Computed properties of MoMn2AlB4 (Pmmm)

MoMn2AlB4 was built from CrMn2AlB4 (Pmmm; itself a constructed crystal) by replacing Cr by Mo.

r2SCAN: meta-GGA DFT (our DFT code), gave the structure
PBEsol: plane-wave DFT (our DFT code), relaxed for itself
MACE-MPA-0: machine-learned potential, relaxed for itself

Computing times, on virtual CPUs of a shared AMD EPYC server
Method | k-points | One run
r2SCAN (our DFT code) | 14×13×5 | 2.1 min on 1 CPU
PBEsol (our DFT code) | 14×13×5 | 67 s on 1 CPU
rSCAN (VASP) | 14×13×5 | not given
MACE-MPA-0 | n/a | under 1 s on 1 CPU
PBEsol+DMFT (w2dynamics) | 12×12×4 | not given
One run is the wall time to compute the 8-atom cell from scratch, at fixed geometry with those k-points, plus any analysis of its bands, orbitals and charges, which differs between methods. DMFT's k-points and times are for primitive cells, which can have fewer atoms, and one run covers its bands and all the iterations of its loop.

r2SCAN tends to overstate a metal's moments. The formation energy's elemental references include antiferromagnetic fcc Mn. The density of states is a broadened average over interpolated bands, and can be 20% or more from the value at the Fermi level itself. Bulk MoMn2AlB4 was computed with parallel spins. At its relaxed geometry under PBEsol, one antiparallel start ends within 15 meV per magnetic atom, so the true order is left open. That test may not hold for r2SCAN, which finds much larger moments.

{"space_group": "Pmmm (No. 47)", "abc_angstrom": [2.983, 3.055, 8.137], "angles": [90, 90, 90], "sites": [["B", "2r", 0, 0.5, 0.2298], ["B", "2t", 0.5, 0.5, 0.1153], ["Al", "1g", 0, 0.5, 0.5], ["Mo", "1a", 0, 0, 0], ["Mn", "2s", 0.5, 0, 0.2973]]}

Property | r2SCAN | PBEsol | MACE-MPA-0
Formation energy (eV/atom) | −0.384 | −0.463 | −0.436
Spin moment per atom (μB) | 0.46 | 0.27 | n/a
Volume per atom (Å³) | 9.27 | 8.99 | 9.07
Bulk modulus (GPa) | 220 | 233 | 219
Density of states at E_F (states/eV per atom) | 0.38 | 0.49 | n/a
Shear modulus (GPa) | 152 | 159 | 144

It has no band gap in r2SCAN, and the states at the Fermi level are mainly Mn d. OFR2 in the program VASP has no result, as it failed a test of convergence. Dynamical mean-field theory (PBEsol+DMFT in w2dynamics; U = 6 eV and J = 0.76 eV on Mn d; U = 3.2 eV and J = 0.53 eV on Mo d) describes the paramagnet at 600 K. Such results depend on U and J. The paramagnet is a metal whose quasiparticles are damped, so its mass enhancement is rough. It has a mass enhancement of 2.6 and unscreened d moments of up to 1.1 μB.

At 0 K, PBEsol finds no imaginary vibration at the zone centre.